Relaxed surfaces of AsF5 (I4/m)

Miller indices refer to the conventional cell with roughly a = 6.0 Å, c = 3.8 Å. A slab's termination, or an adsorbate's site, needn't be the most stable one. Unless it was free, the lattice is the bulk crystal's, which may come from another functional.

A (110) slab (4 As and 20 F atoms), relaxed in r2SCAN+rVV10:
24
Lattice="3.7823 0 0 1.8912 4.3911 0 0 0 29.991" pbc="T T F"
F 3.782 0.823 6.936
F 1.891 2.912 7.566
As 1.891 4.382 8.407
F 3.782 4.379 8.408
F 3.782 1.46 9.249
F 1.891 3.541 9.877
F 1.891 0.838 11.332
F 3.782 2.918 11.96
F 1.891 4.388 12.801
As 3.782 4.388 12.801
F 1.891 1.466 13.643
F 3.782 3.546 14.271
F 3.782 0.845 15.72
F 1.891 2.925 16.348
F 1.891 0.004 17.19
As 3.782 0.003 17.19
F 3.782 1.473 18.031
F 1.891 3.553 18.659
F 1.891 0.85 20.114
F 3.782 2.931 20.742
As 1.891 0.009 21.584
F 3.782 0.012 21.583
F 1.891 1.48 22.425
F 3.782 3.568 23.055

A (310) slab (6 As and 30 F atoms), relaxed in r2SCAN+rVV10:
36
Lattice="3.7823 0 0 1.8912 9.8189 0 0 0 27.0798" pbc="T T F"
F 3.782 0.184 6.914
F 1.891 8.196 8.478
F 1.891 0.063 8.602
As 3.782 0.067 8.602
F 3.782 1.755 8.719
F 3.782 5.976 8.865
F 1.891 9.76 10.291
F 3.782 4.201 10.465
F 1.891 5.891 10.556
As 3.782 5.894 10.554
F 3.782 7.584 10.645
F 1.891 2.071 10.886
F 3.782 5.803 12.245
F 1.891 0.28 12.472
As 1.891 1.97 12.576
F 3.782 1.97 12.575
F 1.891 3.66 12.675
F 1.891 7.951 12.814
F 1.891 1.868 14.266
F 1.891 6.159 14.404
As 1.891 7.849 14.504
F 3.782 7.848 14.504
F 1.891 9.539 14.608
F 3.782 4.016 14.835
F 1.891 7.748 16.194
F 3.782 2.234 16.435
F 1.891 3.928 16.524
As 3.782 3.925 16.526
F 3.782 5.618 16.615
F 1.891 0.059 16.789
F 3.782 3.842 18.215
F 3.782 8.064 18.361
F 1.891 9.756 18.478
As 3.782 9.752 18.478
F 1.891 1.623 18.602
F 3.782 9.635 20.166

A (130) slab (6 As and 30 F atoms), relaxed in r2SCAN+rVV10:
36
Lattice="3.7823 0 0 1.8912 9.8189 0 0 0 26.5195" pbc="T T F"
F 3.782 4.865 6.948
F 3.782 7.22 7.37
F 1.891 5.83 8.34
As 3.782 5.833 8.336
F 1.891 8.887 8.872
F 3.782 1.411 9.348
F 3.782 4.438 9.298
F 3.782 6.795 9.73
F 1.891 0 10.284
As 3.782 0.003 10.285
F 1.891 2.976 10.894
F 1.891 8.409 11.217
F 1.891 5.325 11.355
F 3.782 0.935 11.699
As 1.891 3.92 12.299
F 3.782 3.92 12.301
F 3.782 6.918 12.815
F 1.891 2.514 13.242
F 3.782 9.268 13.277
F 1.891 4.865 13.705
F 1.891 7.862 14.219
As 3.782 7.862 14.22
F 3.782 1.029 14.82
F 3.782 6.458 15.165
F 3.782 3.374 15.302
F 3.782 8.807 15.626
F 1.891 1.964 16.236
As 3.782 1.96 16.234
F 1.891 4.988 16.79
F 3.782 0.553 17.172
F 1.891 7.345 17.222
F 3.782 2.896 17.648
As 1.891 5.95 18.184
F 3.782 5.953 18.18
F 1.891 4.562 19.149
F 1.891 6.918 19.572

A (121) slab (10 As and 50 F atoms), relaxed in r2SCAN+rVV10 with the first 22 atoms held:
60
Lattice="7.1743 0 0 -2.9911 9.0823 0 0 0 25.0728" pbc="T T F"
F 0.597 2.84 11.206
F -0.899 7.382 11.206
F 2.476 0.66 11.316
F 0.98 5.202 11.316
F 2.991 3.656 11.417
F 1.496 8.197 11.417
F 5.002 2.11 11.518
F 3.507 6.652 11.518
F 5.386 4.472 11.628
F 3.89 9.013 11.628
As 4.487 3.361 12.536
As 2.991 7.902 12.536
F 3.588 2.25 13.445
F 2.092 6.791 13.445
F 5.467 0.07 13.555
F 3.971 4.611 13.555
F 5.982 3.066 13.656
F 4.487 7.607 13.656
F 0.819 1.52 13.756
F -0.677 6.062 13.756
F 1.202 3.881 13.867
F -0.293 8.423 13.867
F 6.891 0.271 6.15
F 5.235 2.37 6.603
F 0.382 3.364 6.832
F -1.696 7.595 7.103
F 1.857 0.95 7.212
F 5.596 4.771 7.362
As -2.435 9.027 7.569
As -1.037 3.222 7.73
F -0.247 1.607 8.376
F 3.442 8.319 8.374
F 5.095 3.013 9.03
F 0.064 4.193 9.16
F 0.437 7.258 9.232
F 2.083 2.69 9.312
F -1.597 8.868 9.3
F 3.889 0.505 9.375
F 2.418 5.059 9.392
As 1.487 3.955 10.282
As -0.02 8.5 10.293
As 0.323 2.763 14.779
As -1.183 7.308 14.791
F 6.58 1.676 15.698
F 5.06 6.204 15.681
F 1.9 2.396 15.773
F -0.133 4.005 15.841
F -1.78 8.573 15.761
F 0.24 7.07 15.913
F 2.382 8.25 16.043
F 3.542 0.574 16.696
F 4.036 2.944 16.699
As 1.34 8.041 17.342
As 2.739 2.236 17.504
F 1.881 6.492 17.711
F 1.438 1.231 17.86
F 2 3.669 17.97
F -0.078 7.899 18.241
F 2.243 8.893 18.47
F 3.578 1.91 18.923

A (100) slab (5 As and 25 F atoms), relaxed in r2SCAN+rVV10:
30
Lattice="3.7823 0 0 0 6.21 0 0 0 29.5685" pbc="T T F"
F 0 5.773 6.894
F 0 1.639 8.086
As 0 0.006 8.528
F 1.891 0.001 8.53
F 0 4.579 8.964
F 1.891 2.66 10.039
F 0 0.441 10.164
F 1.891 4.738 11.226
F 0 3.105 11.672
As 1.891 3.105 11.672
F 1.891 1.471 12.116
F 0 5.768 13.15
F 1.891 3.55 13.306
F 0 1.634 14.342
As 0 0 14.784
F 1.891 0 14.784
F 0 4.576 15.227
F 1.891 2.66 16.263
F 0 0.442 16.419
F 1.891 4.739 17.452
F 0 3.105 17.896
As 1.891 3.105 17.896
F 1.891 1.472 18.342
F 0 5.769 19.404
F 1.891 3.55 19.53
F 0 1.631 20.604
As 0 6.204 21.041
F 1.891 6.209 21.038
F 0 4.571 21.483
F 0 0.437 22.674

A (101) slab (10 As and 50 F atoms), relaxed in r2SCAN+rVV10 with the first 30 atoms held:
60
Lattice="4.7811 0 0 -1.4961 9.4444 0 0 0 30.0316" pbc="T T F"
F 1.936 0.281 11.555
F 1.188 5.003 11.555
As 3.285 1.278 11.785
As 2.537 6 11.785
F -0.147 2.275 12.016
F -0.895 6.997 12.016
F 4.059 0.034 12.636
F 3.311 4.757 12.636
F 2.537 1.917 13.401
F 1.789 6.639 13.401
F 1.015 3.799 14.166
F 0.267 8.521 14.166
F 0.44 1.558 14.785
F -0.308 6.281 14.785
As 1.789 2.556 15.016
As 1.041 7.278 15.016
F 3.138 3.553 15.246
F 2.39 8.275 15.246
F 2.563 1.312 15.866
F 1.814 6.034 15.866
F 1.041 3.194 16.631
F 0.293 7.917 16.631
F 0.267 0.354 17.396
F -0.481 5.077 17.396
F 3.725 2.836 18.016
F 2.977 7.558 18.016
As 0.293 3.833 18.246
As -0.455 8.555 18.246
F 2.39 0.108 18.477
F 1.642 4.83 18.477
F -0.612 8.727 6.979
F 2.765 3.756 7.062
F 3.957 1.075 7.597
F -0.896 5.823 7.838
F 2.056 8.297 8.352
As -1.362 9.331 8.361
As 3.114 4.518 8.516
F 1.266 1.103 8.75
F 1.506 4.745 8.887
F 4.107 3.318 9.071
F -0.635 8.294 9.495
F 3.931 0.742 10.211
F 3.445 5.327 10.158
F 1.796 7.185 10.841
F 2.452 2.587 11.036
F 0.377 7.246 18.996
F 1.034 2.648 19.191
F -1.102 9.091 19.821
F -0.615 4.506 19.873
F 3.465 1.54 20.536
F 3.503 6.516 20.961
F 1.324 5.088 21.145
F 1.563 8.73 21.281
As -0.285 5.315 21.516
As 4.192 0.502 21.671
F 0.773 1.536 21.68
F 3.726 4.01 22.194
F -1.127 8.758 22.434
F 0.065 6.078 22.97
F 3.441 1.106 23.053

A (231) slab (7 As and 35 F atoms), relaxed in r2SCAN+rVV10 with the first 13 atoms held:
42
Lattice="4.7811 0 0 -1.0408 9.7317 0 0 0 25.6058" pbc="T T F"
As 2.992 6.2 11.235
F -0.026 0.529 11.642
F 1.056 9.162 11.789
F 3.74 7.75 12.019
F 1.643 6.339 12.249
F 3.766 5.24 12.396
As -0.293 9.3 12.803
F 1.47 3.629 13.21
F 3.593 2.53 13.356
F 1.496 1.119 13.587
F 3.139 9.439 13.817
F 0.481 8.34 13.963
As 2.244 2.669 14.37
F -0.87 8.321 6.385
F 3.784 0.639 6.742
F 1.781 7.746 7.383
As 2.924 8.947 7.628
F 0.695 4.077 8.536
F 2.782 2.919 8.654
F -0.627 8.631 8.736
F 0.622 1.529 8.927
F 1.992 9.647 8.884
As 1.349 2.898 9.558
F 2.244 7.278 10.156
F -0.376 6.196 10.296
F 2.344 4.796 10.452
F 0.175 3.307 10.735
F 2.233 2.163 10.841
F 3.162 4.56 14.987
F 0.475 5.709 15.111
F 0.979 2.954 15.471
F 3.101 1.956 15.645
F 3.67 7.286 15.979
As 3.914 5.631 16.128
F 0.592 0.295 16.376
F 1.736 9.086 16.537
F 2.507 5.515 17.073
F 0.008 4.898 17.354
As 0.431 9.286 17.606
F 0.614 7.651 18.043
F 2.29 0.652 18.57
F -0.953 9.33 18.607

A (321) slab (7 As and 35 F atoms), relaxed in r2SCAN+rVV10 with the first 17 atoms held:
42
Lattice="4.7811 0 0 1.0408 9.7317 0 0 0 26.2072" pbc="T T F"
F 3.138 7.099 11.047
F 4.059 2.735 11.43
As 1.789 6.2 11.536
F 4.3 9.666 11.642
F 5.221 5.302 12.026
F 1.041 7.75 12.32
F 0.601 0.467 12.614
F 2.563 5.835 12.997
As 5.074 9.3 13.104
F 1.763 3.034 13.21
F 3.725 8.402 13.593
F 3.285 1.119 13.887
F 3.886 3.567 14.181
F 1.066 8.935 14.565
As 2.537 2.669 14.671
F 5.048 6.134 14.777
F 1.188 1.77 15.161
F 1.846 0.505 7.204
F 1.06 8.075 7.347
F 4.405 0.628 8.052
As 1.952 9.229 8.176
F 3.261 8.149 8.343
F 2.854 3.886 8.525
F 5.016 3.256 9.294
F 2.549 1.788 9.734
F 1.847 9.359 9.849
As 3.461 3.169 9.935
F 1.108 6.396 9.988
F 2.592 4.456 10.792
F 1.881 4.095 15.429
F 2.35 6.662 15.753
F 3.386 2.159 16.054
As 0.909 5.991 16.373
F 3.053 9.39 16.61
F 4.491 4.838 16.697
F 4.981 7.363 17.021
F 1.773 5.457 17.729
F 3.892 0.111 18.047
F 1.395 1.502 18.033
As 2.222 0.058 18.262
F 2.524 8.331 18.673
F 2.41 0.416 19.917
